Relaxed structures from a DFT study of a free-standing (-201) film of 2 cation layers cut from θ (C2/m) Al2O3; indexed on a 11.8 × 2.9 × 5.6 Å cell, bare

They can include metastable forms, forms that only their symmetry keeps from distorting, and reference structures, such as a clean host or a free molecule. Many lattices were held, and may come from another functional. Learned potentials proposed many of the starting structures, and made any amorphous part.

A film (4 Al and 6 O atoms), relaxed in r2SCAN+rVV10:
10
Lattice="2.9037 0 0 1.4518 7.0778 0 0 0 17.7" pbc="T T F"
O 2.902 5.567 6.984
Al 1.451 4.915 7.574
O 2.903 0.944 7.82
Al 1.451 0.089 8.469
O 1.45 3.418 8.518
Al 2.903 2.154 9.232
O 1.451 5.902 9.182
O 1.451 1.299 9.882
Al 1.451 4.405 10.126
O 2.902 3.753 10.716

A film (4 Al and 6 O atoms), relaxed in r2SCAN+rVV10:
10
Lattice="2.9037 0 0 1.4518 7.0778 0 0 0 18.5" pbc="T T F"
O 3.052 3.405 7.008
Al 1.6 4.525 7.413
O 3.052 5.732 7.583
Al 3.052 2.544 8.576
O 1.6 1.393 8.658
Al 3.052 6.767 9.002
O 1.601 3.732 9.141
O 1.601 6.345 9.896
Al 1.601 4.69 10.731
O 3.052 4.397 11.492
